Relaxed structures from a DFT study of the reaction N-H* + GaMe3 → N-GaMe2* + CH4 (first ligand exchange) on Si(100)-(2×1), with one NH2 and one H on each dimer, and every NH2 on the same side of the row

They can include metastable forms, forms that only their symmetry keeps from distorting, and reference structures, such as a clean host or a free molecule. Many lattices were held, and may come from another functional. Learned potentials proposed many of the starting structures, and made any amorphous part.

A slab (3 C, 1 Ga, 37 H, 4 N and 56 Si atoms), relaxed in r2SCAN+rVV10 with the first 32 atoms held:
101
Lattice="10.8715 0 0 0 10.8715 0 0 0 30" pbc="T T F"
H 0.806 0.806 6.006
H 6.239 0.804 6
H 1.912 1.912 6.006
H 7.35 1.914 6
H 3.524 3.524 6.006
H 8.957 3.522 6
H 4.63 4.63 6.006
H 10.068 4.632 6
H 0.804 6.239 6
H 6.242 6.242 6.006
H 7.348 7.348 6.006
H 1.914 7.35 6
H 3.522 8.957 6
H 8.959 8.959 6.006
H 4.632 10.068 6
H 10.066 10.066 6.006
Si 0 0 6.928
Si 5.436 0 6.928
Si 2.718 2.718 6.928
Si 8.154 2.718 6.928
Si 0 5.436 6.928
Si 5.436 5.436 6.928
Si 2.718 8.154 6.928
Si 8.154 8.154 6.928
Si 4.077 1.359 8.287
Si 9.513 1.359 8.287
Si 1.359 4.077 8.287
Si 6.795 4.077 8.287
Si 4.077 6.795 8.287
Si 9.513 6.795 8.287
Si 1.359 9.513 8.287
Si 6.795 9.513 8.287
Si 8.131 0.025 9.645
Si 5.462 2.696 9.64
Si 10.848 2.739 9.643
Si 8.176 5.411 9.64
Si 2.694 5.463 9.644
Si 0.024 8.134 9.641
Si 5.411 8.178 9.642
Si 2.737 10.849 9.643
Si 1.356 1.357 10.921
Si 4.085 4.083 10.91
Si 6.793 6.792 10.911
Si 9.516 9.514 10.919
Si 6.795 1.363 11.083
Si 9.51 4.072 11.078
Si 1.359 6.804 11.082
Si 4.072 9.512 11.08
Si 2.737 2.713 12.217
Si 5.439 5.437 12.237
Si 8.162 8.14 12.22
Si 0.007 10.863 12.249
Si 8.156 2.717 12.488
Si 0.002 5.432 12.465
Si 2.722 8.156 12.49
Si 5.434 10.869 12.473
Si 9.574 1.265 13.736
Si 4.007 1.434 13.722
Si 1.463 4.017 13.687
Si 6.721 4.152 13.729
Si 4.16 6.726 13.731
Si 9.445 6.862 13.712
Si 6.876 9.431 13.693
Si 1.288 9.585 13.75
Si 0.499 2.249 14.897
Si 4.933 3.219 14.944
Si 7.649 5.949 14.937
Si 10.352 8.65 14.937
Si 2.213 0.528 14.954
Si 3.243 4.941 14.971
Si 5.954 7.673 14.964
Si 8.616 10.362 14.976
H 2.623 0.176 16.345
H 5.301 2.848 16.344
H 8.033 5.572 16.335
H 10.723 8.22 16.319
N 10.815 2.881 16.498
H 9.807 3.028 16.497
N 7.99 10.831 16.519
N 2.942 5.406 16.61
N 5.666 8.225 16.594
H 0.357 3.797 16.672
H 5.03 9.009 16.687
H 2.393 6.227 16.824
H 7.363 10.155 16.947
H 0.064 10.631 17.017
H 8.644 0.3 17.215
H 2.878 4.712 17.344
H 5.404 7.516 17.269
H 2.771 2.574 17.893
C 0.215 10.862 18.078
Ga 0.304 1.945 18.432
H 1.155 10.379 18.365
H 10.281 10.371 18.634
C 2.114 2.699 18.763
H 8.672 2.482 18.892
H 2.074 3.761 19.032
C 9.625 2.785 19.341
H 9.674 3.879 19.31
H 2.603 2.182 19.595
H 9.585 2.495 20.396

A slab (3 C, 1 Ga, 37 H, 4 N and 56 Si atoms), relaxed in r2SCAN+rVV10 with the first 32 atoms held:
101
Lattice="10.8715 0 0 0 10.8715 0 0 0 30" pbc="T T F"
H 0.806 0.806 6.006
H 6.239 0.804 6
H 1.912 1.912 6.006
H 7.35 1.914 6
H 3.524 3.524 6.006
H 8.957 3.522 6
H 4.63 4.63 6.006
H 10.068 4.632 6
H 0.804 6.239 6
H 6.242 6.242 6.006
H 7.348 7.348 6.006
H 1.914 7.35 6
H 3.522 8.957 6
H 8.959 8.959 6.006
H 4.632 10.068 6
H 10.066 10.066 6.006
Si 0 0 6.928
Si 5.436 0 6.928
Si 2.718 2.718 6.928
Si 8.154 2.718 6.928
Si 0 5.436 6.928
Si 5.436 5.436 6.928
Si 2.718 8.154 6.928
Si 8.154 8.154 6.928
Si 4.077 1.359 8.287
Si 9.513 1.359 8.287
Si 1.359 4.077 8.287
Si 6.795 4.077 8.287
Si 4.077 6.795 8.287
Si 9.513 6.795 8.287
Si 1.359 9.513 8.287
Si 6.795 9.513 8.287
Si 8.13 0.024 9.641
Si 5.449 2.7 9.644
Si 10.85 2.742 9.643
Si 8.177 5.418 9.643
Si 2.695 5.459 9.646
Si 0.027 8.12 9.639
Si 5.412 8.178 9.642
Si 2.746 10.85 9.64
Si 1.371 1.365 10.911
Si 4.066 4.076 10.932
Si 6.791 6.797 10.918
Si 9.514 9.501 10.9
Si 6.79 1.364 11.073
Si 9.52 4.088 11.079
Si 1.36 6.789 11.089
Si 4.075 9.509 11.083
Si 5.439 5.433 12.238
Si 8.155 8.155 12.231
Si 0.026 10.843 12.194
Si 2.7 2.727 12.26
Si 5.434 0.004 12.475
Si 8.159 2.721 12.457
Si 0.015 5.424 12.501
Si 2.726 8.142 12.486
Si 9.637 1.295 13.634
Si 3.995 1.428 13.724
Si 6.733 4.147 13.719
Si 4.169 6.724 13.736
Si 9.438 6.87 13.718
Si 6.873 9.451 13.723
Si 1.3 9.588 13.722
Si 1.428 3.994 13.79
Si 2.201 0.515 14.948
Si 4.939 3.217 14.929
Si 7.648 5.943 14.939
Si 10.367 8.666 14.928
Si 8.7 10.414 14.877
Si 0.45 2.206 15.021
Si 3.249 4.946 14.992
Si 5.961 7.671 14.975
H 2.635 0.099 16.319
H 5.352 2.829 16.317
H 8.03 5.566 16.337
H 10.71 8.283 16.331
N 8.34 0.176 16.536
H 7.578 0.854 16.49
N 10.72 2.503 16.593
N 3.007 5.447 16.641
N 5.675 8.188 16.618
H 10.367 3.445 16.731
H 5.08 9.003 16.724
H 2.465 6.289 16.79
H 8.006 10.305 17.152
H 2.711 4.737 17.301
H 5.343 7.467 17.25
H 0.734 10.245 17.562
Ga 9.834 1.256 17.756
H 2.109 2.394 18.015
H 3.838 2.812 18.235
H 7.939 2.914 18.297
C 0.084 10.628 18.352
C 2.937 2.442 18.727
H 10.348 9.798 18.723
C 8.561 2.238 18.894
H 3.131 1.443 19.117
H 0.726 0.093 19.172
H 7.895 1.568 19.446
H 9.091 2.848 19.632
H 2.676 3.105 19.552

A slab (3 C, 1 Ga, 37 H, 4 N and 56 Si atoms), relaxed in r2SCAN+rVV10 with the first 32 atoms held:
101
Lattice="10.8715 0 0 0 10.8715 0 0 0 30" pbc="T T F"
H 0.806 0.806 6.005
H 6.239 0.804 6
H 1.912 1.912 6.005
H 7.35 1.914 6
H 3.524 3.524 6.005
H 8.957 3.522 6
H 4.63 4.63 6.005
H 10.068 4.632 6
H 0.804 6.239 6
H 6.242 6.242 6.005
H 7.348 7.348 6.005
H 1.914 7.35 6
H 3.522 8.957 6
H 8.959 8.959 6.005
H 4.632 10.068 6
H 10.066 10.066 6.005
Si 0 0 6.928
Si 5.436 0 6.928
Si 2.718 2.718 6.928
Si 8.154 2.718 6.928
Si 0 5.436 6.928
Si 5.436 5.436 6.928
Si 2.718 8.154 6.928
Si 8.154 8.154 6.928
Si 4.077 1.359 8.287
Si 9.513 1.359 8.287
Si 1.359 4.077 8.287
Si 6.795 4.077 8.287
Si 4.077 6.795 8.287
Si 9.513 6.795 8.287
Si 1.359 9.513 8.287
Si 6.795 9.513 8.287
Si 8.126 0.022 9.642
Si 5.449 2.695 9.642
Si 10.852 2.742 9.642
Si 8.181 5.417 9.64
Si 2.694 5.457 9.644
Si 0.021 8.122 9.638
Si 5.414 8.18 9.643
Si 2.746 10.854 9.642
Si 1.37 1.37 10.918
Si 4.065 4.069 10.926
Si 6.803 6.801 10.913
Si 9.502 9.495 10.904
Si 6.779 1.354 11.077
Si 9.521 4.084 11.077
Si 1.358 6.793 11.082
Si 4.081 9.521 11.083
Si 5.454 5.422 12.208
Si 0.019 10.84 12.186
Si 2.705 2.728 12.276
Si 8.15 8.157 12.252
Si 8.151 2.717 12.445
Si 5.432 0.001 12.504
Si 0.011 5.431 12.495
Si 2.724 8.154 12.467
Si 9.592 1.261 13.625
Si 6.736 4.147 13.707
Si 4.174 6.717 13.67
Si 9.441 6.862 13.728
Si 1.293 9.588 13.711
Si 3.995 1.437 13.758
Si 1.443 4.032 13.794
Si 6.871 9.447 13.76
Si 0.457 2.195 14.903
Si 4.951 3.236 14.945
Si 7.637 5.948 14.928
Si 10.378 8.658 14.926
Si 8.701 10.388 14.945
Si 2.187 0.504 14.962
Si 3.283 4.985 14.986
Si 5.904 7.659 14.956
H 5.369 2.87 16.333
H 8.011 5.55 16.322
H 10.748 8.311 16.334
H 2.523 0.102 16.358
H 9.866 3.282 16.358
N 10.571 2.556 16.502
N 5.282 8.112 16.503
N 8.5 0.058 16.601
N 3.099 5.615 16.596
H 2.485 6.42 16.672
H 7.705 0.65 16.813
H 10.035 1.727 16.791
H 0.236 5.52 16.939
H 4.751 7.397 16.991
H 2.9 2.735 17.126
H 5.862 8.634 17.146
H 2.821 4.947 17.309
H 8.606 10.24 17.335
C 0.147 5.234 17.995
C 2.507 2.714 18.149
Ga 0.613 3.315 18.29
H 9.983 5.422 18.299
H 2.593 1.679 18.496
H 0.778 5.92 18.571
H 3.184 3.313 18.769
H 10.504 1.25 19.518
H 9.296 2.547 19.453
C 10.361 2.333 19.596
H 10.61 2.617 20.623

A slab (3 C, 1 Ga, 37 H, 4 N and 56 Si atoms), relaxed in r2SCAN+rVV10 with the first 32 atoms held:
101
Lattice="10.8715 0 0 0 10.8715 0 0 0 30" pbc="T T F"
H 0.806 0.806 6.005
H 6.239 0.804 6
H 1.912 1.912 6.005
H 7.35 1.914 6
H 3.524 3.524 6.005
H 8.957 3.522 6
H 4.63 4.63 6.005
H 10.068 4.632 6
H 0.804 6.239 6
H 6.242 6.242 6.005
H 7.348 7.348 6.005
H 1.914 7.35 6
H 3.522 8.957 6
H 8.959 8.959 6.005
H 4.632 10.068 6
H 10.066 10.066 6.005
Si 0 0 6.928
Si 5.436 0 6.928
Si 2.718 2.718 6.928
Si 8.154 2.718 6.928
Si 0 5.436 6.928
Si 5.436 5.436 6.928
Si 2.718 8.154 6.928
Si 8.154 8.154 6.928
Si 4.077 1.359 8.287
Si 9.513 1.359 8.287
Si 1.359 4.077 8.287
Si 6.795 4.077 8.287
Si 4.077 6.795 8.287
Si 9.513 6.795 8.287
Si 1.359 9.513 8.287
Si 6.795 9.513 8.287
Si 8.126 0.022 9.642
Si 5.448 2.694 9.642
Si 10.852 2.742 9.642
Si 8.182 5.417 9.64
Si 2.694 5.457 9.644
Si 0.021 8.122 9.638
Si 5.414 8.18 9.643
Si 2.746 10.854 9.642
Si 1.37 1.37 10.918
Si 4.065 4.069 10.926
Si 6.803 6.801 10.913
Si 9.502 9.496 10.904
Si 6.779 1.355 11.077
Si 9.522 4.084 11.077
Si 1.358 6.793 11.082
Si 4.081 9.521 11.082
Si 5.455 5.422 12.208
Si 0.019 10.84 12.187
Si 2.704 2.728 12.276
Si 8.151 8.157 12.252
Si 8.151 2.717 12.445
Si 5.432 0.001 12.503
Si 0.011 5.431 12.496
Si 2.724 8.154 12.468
Si 9.593 1.261 13.626
Si 6.736 4.147 13.706
Si 4.174 6.717 13.669
Si 9.441 6.862 13.729
Si 1.293 9.588 13.712
Si 3.995 1.437 13.758
Si 1.443 4.032 13.796
Si 6.871 9.447 13.759
Si 0.456 2.196 14.905
Si 4.952 3.235 14.944
Si 7.637 5.947 14.927
Si 10.378 8.659 14.926
Si 8.701 10.388 14.944
Si 2.187 0.505 14.963
Si 3.286 4.984 14.986
Si 5.905 7.659 14.956
H 5.369 2.869 16.333
H 8.01 5.55 16.322
H 10.747 8.312 16.335
H 2.523 0.102 16.359
H 9.861 3.278 16.359
N 10.57 2.556 16.504
N 5.283 8.112 16.503
N 8.5 0.058 16.601
N 3.108 5.613 16.598
H 2.488 6.413 16.678
H 7.706 0.652 16.812
H 10.038 1.725 16.795
H 0.246 5.526 16.916
H 4.752 7.396 16.99
H 2.899 2.735 17.135
H 5.862 8.635 17.145
H 2.838 4.942 17.311
H 8.601 10.238 17.334
C 0.149 5.248 17.974
C 2.499 2.716 18.156
Ga 0.609 3.33 18.287
H 9.984 5.44 18.269
H 2.576 1.681 18.503
H 0.778 5.936 18.549
H 3.176 3.31 18.78
H 10.467 1.293 19.535
H 9.282 2.611 19.462
C 10.344 2.379 19.604
H 10.6 2.667 20.629

A slab (3 C, 1 Ga, 37 H, 4 N and 56 Si atoms), relaxed in r2SCAN+rVV10 with the first 32 atoms held:
101
Lattice="10.8715 0 0 0 10.8715 0 0 0 30" pbc="T T F"
H 0.806 0.806 6.005
H 6.239 0.804 6
H 1.912 1.912 6.005
H 7.35 1.914 6
H 3.524 3.524 6.005
H 8.957 3.522 6
H 4.63 4.63 6.005
H 10.068 4.632 6
H 0.804 6.239 6
H 6.242 6.242 6.005
H 7.348 7.348 6.005
H 1.914 7.35 6
H 3.522 8.957 6
H 8.959 8.959 6.005
H 4.632 10.068 6
H 10.066 10.066 6.005
Si 0 0 6.928
Si 5.436 0 6.928
Si 2.718 2.718 6.928
Si 8.154 2.718 6.928
Si 0 5.436 6.928
Si 5.436 5.436 6.928
Si 2.718 8.154 6.928
Si 8.154 8.154 6.928
Si 4.077 1.359 8.287
Si 9.513 1.359 8.287
Si 1.359 4.077 8.287
Si 6.795 4.077 8.287
Si 4.077 6.795 8.287
Si 9.513 6.795 8.287
Si 1.359 9.513 8.287
Si 6.795 9.513 8.287
Si 8.131 0.024 9.644
Si 5.46 2.696 9.641
Si 10.849 2.738 9.642
Si 8.177 5.41 9.64
Si 2.694 5.461 9.643
Si 0.024 8.132 9.641
Si 5.411 8.178 9.64
Si 2.738 10.85 9.643
Si 1.357 1.359 10.924
Si 4.08 4.079 10.914
Si 6.793 6.793 10.909
Si 9.516 9.513 10.917
Si 6.796 1.362 11.083
Si 9.512 4.071 11.079
Si 1.359 6.799 11.082
Si 4.074 9.513 11.079
Si 2.73 2.715 12.23
Si 5.442 5.435 12.232
Si 8.16 8.141 12.219
Si 0.007 10.861 12.246
Si 5.436 -0.001 12.475
Si 8.158 2.715 12.489
Si 0.003 5.426 12.471
Si 2.724 8.153 12.483
Si 9.579 1.262 13.736
Si 4.007 1.433 13.726
Si 1.457 4.014 13.712
Si 6.721 4.152 13.727
Si 4.163 6.725 13.72
Si 9.442 6.859 13.707
Si 6.877 9.433 13.697
Si 1.291 9.579 13.741
Si 0.501 2.23 14.917
Si 4.935 3.222 14.945
Si 7.646 5.95 14.935
Si 10.358 8.643 14.928
Si 2.218 0.513 14.953
Si 3.248 4.949 14.975
Si 5.951 7.674 14.96
Si 8.627 10.355 14.977
H 2.627 0.144 16.339
H 5.314 2.851 16.341
H 8.03 5.574 16.332
H 10.73 8.213 16.311
N 10.819 2.805 16.543
N 8.025 10.812 16.535
H 9.802 2.832 16.594
N 2.965 5.443 16.61
N 5.652 8.22 16.589
H 0.258 3.761 16.707
H 5.023 9.011 16.678
H 2.4 6.258 16.806
H 7.374 10.149 16.946
H 0.103 10.579 17.054
H 8.702 0.219 17.236
H 2.885 4.75 17.344
H 5.368 7.508 17.253
H 2.881 2.558 17.549
C 0.275 10.808 18.111
Ga 0.526 1.881 18.441
H 1.173 10.252 18.398
C 2.401 2.538 18.536
H 10.309 10.39 18.679
H 2.463 3.538 18.981
H 3.013 1.877 19.158
H 9.013 2.537 19.239
C 10.032 2.801 19.543
H 10.123 3.892 19.496
H 10.133 2.517 20.595

A slab (3 C, 1 Ga, 37 H, 4 N and 56 Si atoms), relaxed in r2SCAN+rVV10 with the first 32 atoms held:
101
Lattice="10.8715 0 0 0 10.8715 0 0 0 30" pbc="T T F"
H 0.806 0.806 6.006
H 6.239 0.804 6
H 1.912 1.912 6.006
H 7.35 1.914 6
H 3.524 3.524 6.006
H 8.957 3.522 6
H 4.63 4.63 6.006
H 10.068 4.632 6
H 0.804 6.239 6
H 6.242 6.242 6.006
H 7.348 7.348 6.006
H 1.914 7.35 6
H 3.522 8.957 6
H 8.959 8.959 6.006
H 4.632 10.068 6
H 10.066 10.066 6.006
Si 0 0 6.928
Si 5.436 0 6.928
Si 2.718 2.718 6.928
Si 8.154 2.718 6.928
Si 0 5.436 6.928
Si 5.436 5.436 6.928
Si 2.718 8.154 6.928
Si 8.154 8.154 6.928
Si 4.077 1.359 8.287
Si 9.513 1.359 8.287
Si 1.359 4.077 8.287
Si 6.795 4.077 8.287
Si 4.077 6.795 8.287
Si 9.513 6.795 8.287
Si 1.359 9.513 8.287
Si 6.795 9.513 8.287
Si 8.127 0.022 9.641
Si 5.448 2.696 9.644
Si 10.852 2.743 9.642
Si 8.183 5.416 9.64
Si 2.694 5.457 9.646
Si 0.024 8.121 9.638
Si 5.414 8.18 9.642
Si 2.744 10.855 9.643
Si 1.37 1.372 10.921
Si 4.065 4.072 10.93
Si 6.803 6.8 10.911
Si 9.505 9.496 10.902
Si 6.782 1.356 11.076
Si 9.525 4.086 11.079
Si 1.357 6.79 11.087
Si 4.077 9.517 11.081
Si 5.451 5.43 12.213
Si 8.154 8.154 12.246
Si 0.017 10.842 12.188
Si 2.702 2.732 12.279
Si 8.155 2.719 12.445
Si 0.012 5.43 12.505
Si 2.726 8.149 12.472
Si 5.432 10.869 12.493
Si 9.596 1.264 13.631
Si 3.999 1.434 13.749
Si 6.736 4.148 13.702
Si 4.185 6.73 13.689
Si 9.44 6.866 13.733
Si 6.878 9.449 13.744
Si 1.288 9.583 13.709
Si 1.448 4.034 13.809
Si 0.462 2.193 14.914
Si 4.958 3.228 14.937
Si 7.641 5.938 14.935
Si 10.371 8.664 14.934
Si 8.694 10.395 14.944
Si 2.191 0.5 14.952
Si 3.301 4.984 14.992
Si 5.946 7.664 14.971
H 2.537 0.091 16.346
H 5.382 2.857 16.323
H 8.015 5.541 16.328
H 10.748 8.313 16.339
H 9.877 3.243 16.402
N 10.598 2.529 16.526
N 8.471 0.083 16.59
N 3.155 5.591 16.611
N 5.599 8.125 16.605
H 7.737 0.769 16.735
H 2.598 6.433 16.712
H 10.085 1.69 16.826
H 5.214 9.046 16.768
H 0.302 5.504 16.89
H 2.943 2.718 17.115
H 5.106 7.44 17.168
H 2.853 4.927 17.318
H 8.372 10.233 17.296
C 0.191 5.234 17.948
C 2.551 2.701 18.139
H 10.019 5.418 18.227
Ga 0.665 3.325 18.292
H 2.618 1.664 18.485
H 0.802 5.935 18.527
H 3.239 3.287 18.759
H 9.36 2.619 19.513
H 10.544 1.302 19.573
C 10.423 2.389 19.637
H 10.699 2.684 20.654

A slab (28 H, 4 N and 56 Si atoms), relaxed in r2SCAN+rVV10 with the first 32 atoms held:
88
Lattice="10.8715 0 0 0 10.8715 0 0 0 30" pbc="T T F"
H 0.806 0.806 6.006
H 6.239 0.804 6
H 1.912 1.912 6.006
H 7.35 1.914 6
H 3.524 3.524 6.006
H 8.957 3.522 6
H 4.63 4.63 6.006
H 10.068 4.632 6
H 0.804 6.239 6
H 6.242 6.242 6.006
H 7.348 7.348 6.006
H 1.914 7.35 6
H 3.522 8.957 6
H 8.959 8.959 6.006
H 4.632 10.068 6
H 10.066 10.066 6.006
Si 0 0 6.928
Si 5.436 0 6.928
Si 2.718 2.718 6.928
Si 8.154 2.718 6.928
Si 0 5.436 6.928
Si 5.436 5.436 6.928
Si 2.718 8.154 6.928
Si 8.154 8.154 6.928
Si 4.077 1.359 8.287
Si 9.513 1.359 8.287
Si 1.359 4.077 8.287
Si 6.795 4.077 8.287
Si 4.077 6.795 8.287
Si 9.513 6.795 8.287
Si 1.359 9.513 8.287
Si 6.795 9.513 8.287
Si 8.131 0.024 9.643
Si 5.458 2.699 9.643
Si 10.849 2.74 9.642
Si 8.174 5.413 9.642
Si 2.695 5.459 9.644
Si 0.026 8.13 9.642
Si 5.413 8.177 9.642
Si 2.74 10.847 9.642
Si 1.359 1.357 10.915
Si 4.079 4.081 10.921
Si 6.791 6.792 10.919
Si 9.515 9.512 10.914
Si 6.793 1.362 11.08
Si 9.511 4.077 11.077
Si 1.363 6.798 11.083
Si 4.075 9.509 11.08
Si 2.725 2.71 12.229
Si 5.43 5.442 12.247
Si 8.164 8.143 12.227
Si 0.007 10.865 12.233
Si 8.156 2.717 12.479
Si 0.006 5.428 12.471
Si 2.731 8.144 12.489
Si 5.437 10.867 12.474
Si 9.585 1.277 13.717
Si 4.006 1.425 13.725
Si 1.427 3.986 13.709
Si 6.721 4.149 13.723
Si 9.453 6.864 13.719
Si 6.877 9.436 13.702
Si 1.292 9.58 13.721
Si 4.151 6.716 13.761
Si 2.204 0.51 14.936
Si 4.932 3.219 14.936
Si 7.654 5.942 14.93
Si 10.357 8.671 14.923
Si 0.483 2.208 14.96
Si 3.202 4.897 14.962
Si 5.967 7.667 14.964
Si 8.632 10.384 14.954
H 2.582 0.136 16.336
H 5.299 2.855 16.341
H 8.025 5.57 16.334
H 10.732 8.293 16.324
N 8.083 0.022 16.514
N 10.836 2.543 16.593
N 2.687 5.126 16.617
N 5.738 8.199 16.616
H 9.966 3.057 16.675
H 1.923 5.773 16.775
H 5.061 8.938 16.767
H 7.552 10.214 17.047
H 8.742 0.514 17.105
H 0.659 2.985 17.186
H 3.407 5.288 17.309
H 5.613 7.485 17.322

A slab (2 C, 1 Ga, 33 H, 4 N and 56 Si atoms), relaxed in r2SCAN+rVV10 with the first 32 atoms held:
96
Lattice="10.8715 0 0 0 10.8715 0 0 0 30" pbc="T T F"
H 0.806 0.806 6.005
H 6.239 0.804 6
H 1.912 1.912 6.005
H 7.35 1.914 6
H 3.524 3.524 6.005
H 8.957 3.522 6
H 4.63 4.63 6.005
H 10.068 4.632 6
H 0.804 6.239 6
H 6.242 6.242 6.005
H 7.348 7.348 6.005
H 1.914 7.35 6
H 3.522 8.957 6
H 8.959 8.959 6.005
H 4.632 10.068 6
H 10.066 10.066 6.005
Si 0 0 6.928
Si 5.436 0 6.928
Si 2.718 2.718 6.928
Si 8.154 2.718 6.928
Si 0 5.436 6.928
Si 5.436 5.436 6.928
Si 2.718 8.154 6.928
Si 8.154 8.154 6.928
Si 4.077 1.359 8.287
Si 9.513 1.359 8.287
Si 1.359 4.077 8.287
Si 6.795 4.077 8.287
Si 4.077 6.795 8.287
Si 9.513 6.795 8.287
Si 1.359 9.513 8.287
Si 6.795 9.513 8.287
Si 8.13 0.023 9.64
Si 5.45 2.699 9.644
Si 10.849 2.742 9.642
Si 8.177 5.417 9.642
Si 2.695 5.458 9.645
Si 0.026 8.121 9.638
Si 5.412 8.178 9.642
Si 2.746 10.85 9.64
Si 1.369 1.364 10.91
Si 4.067 4.077 10.931
Si 6.791 6.796 10.919
Si 9.513 9.501 10.902
Si 6.79 1.362 11.073
Si 9.516 4.085 11.079
Si 1.359 6.789 11.087
Si 4.076 9.511 11.082
Si 5.441 5.432 12.239
Si 8.154 8.157 12.233
Si 0.025 10.845 12.196
Si 2.699 2.727 12.256
Si 5.434 0.004 12.477
Si 8.156 2.718 12.46
Si 0.011 5.423 12.496
Si 2.726 8.143 12.484
Si 9.639 1.298 13.639
Si 3.994 1.43 13.721
Si 6.729 4.144 13.724
Si 4.172 6.728 13.733
Si 9.437 6.868 13.715
Si 6.875 9.453 13.729
Si 1.299 9.586 13.722
Si 1.425 3.995 13.783
Si 2.201 0.515 14.945
Si 4.929 3.219 14.932
Si 7.65 5.941 14.939
Si 10.366 8.663 14.926
Si 8.705 10.415 14.882
Si 0.456 2.207 15.024
Si 3.243 4.954 14.98
Si 5.965 7.67 14.977
H 2.633 0.108 16.317
H 5.314 2.833 16.329
H 8.033 5.566 16.337
H 10.708 8.28 16.329
N 8.363 0.174 16.547
H 7.605 0.856 16.513
N 10.75 2.507 16.604
N 2.991 5.458 16.628
N 5.683 8.179 16.622
H 10.37 3.441 16.732
H 5.09 8.993 16.739
H 2.487 6.326 16.769
H 8.035 10.303 17.166
H 2.639 4.763 17.275
H 5.365 7.455 17.259
H 0.727 10.202 17.511
Ga 9.876 1.249 17.761
H 7.958 2.871 18.345
C 0.13 10.613 18.327
H 10.403 9.8 18.749
C 8.607 2.207 18.926
H 0.824 0.08 19.103
H 7.969 1.521 19.491
H 9.141 2.827 19.652

A slab (2 C, 1 Ga, 33 H, 4 N and 56 Si atoms), relaxed in r2SCAN+rVV10 with the first 32 atoms held:
96
Lattice="10.8715 0 0 0 10.8715 0 0 0 30" pbc="T T F"
H 0.806 0.806 6.005
H 6.239 0.804 6
H 1.912 1.912 6.005
H 7.35 1.914 6
H 3.524 3.524 6.005
H 8.957 3.522 6
H 4.63 4.63 6.005
H 10.068 4.632 6
H 0.804 6.239 6
H 6.242 6.242 6.005
H 7.348 7.348 6.005
H 1.914 7.35 6
H 3.522 8.957 6
H 8.959 8.959 6.005
H 4.632 10.068 6
H 10.066 10.066 6.005
Si 0 0 6.928
Si 5.436 0 6.928
Si 2.718 2.718 6.928
Si 8.154 2.718 6.928
Si 0 5.436 6.928
Si 5.436 5.436 6.928
Si 2.718 8.154 6.928
Si 8.154 8.154 6.928
Si 4.077 1.359 8.287
Si 9.513 1.359 8.287
Si 1.359 4.077 8.287
Si 6.795 4.077 8.287
Si 4.077 6.795 8.287
Si 9.513 6.795 8.287
Si 1.359 9.513 8.287
Si 6.795 9.513 8.287
Si 8.129 0.022 9.641
Si 5.451 2.696 9.642
Si 10.849 2.741 9.642
Si 8.177 5.419 9.642
Si 2.694 5.46 9.643
Si 0.022 8.124 9.639
Si 5.413 8.177 9.644
Si 2.748 10.849 9.64
Si 1.371 1.362 10.91
Si 4.071 4.077 10.923
Si 6.798 6.802 10.922
Si 9.509 9.502 10.908
Si 6.784 1.356 11.076
Si 9.514 4.082 11.077
Si 1.357 6.793 11.083
Si 4.078 9.513 11.085
Si 5.448 5.426 12.229
Si 8.151 8.163 12.249
Si 0.028 10.844 12.198
Si 2.708 2.725 12.251
Si 8.154 2.713 12.455
Si 0.003 5.434 12.488
Si 2.72 8.148 12.48
Si 5.44 10.865 12.491
Si 9.573 1.234 13.635
Si 3.998 1.431 13.725
Si 6.738 4.144 13.72
Si 4.16 6.714 13.707
Si 9.44 6.872 13.724
Si 1.281 9.572 13.73
Si 1.428 4.01 13.765
Si 6.879 9.45 13.757
Si 2.204 0.501 14.94
Si 0.452 2.163 14.885
Si 4.942 3.217 14.932
Si 7.638 5.953 14.927
Si 10.347 8.671 14.947
Si 3.258 4.942 14.975
Si 5.911 7.67 14.962
Si 8.652 10.413 15.008
H 2.577 0.165 16.346
H 5.307 2.848 16.338
H 8.02 5.564 16.324
H 10.749 8.25 16.325
N 10.66 2.486 16.547
H 10.001 3.265 16.514
N 5.342 8.169 16.517
N 8.3 0.113 16.582
N 3.038 5.447 16.631
H 7.371 0.516 16.665
H 2.342 6.152 16.836
H 4.808 7.491 17.048
H 5.97 8.689 17.117
H 0.516 2.768 17.202
H 3.048 4.745 17.359
H 0.63 10.198 17.566
Ga 9.531 0.997 17.754
H 7.926 2.951 18.251
C 0.148 10.748 18.376
H 0.916 0.468 18.884
C 8.552 2.297 18.867
H 10.641 10.013 19.093
H 9.223 2.93 19.457
H 7.891 1.782 19.571
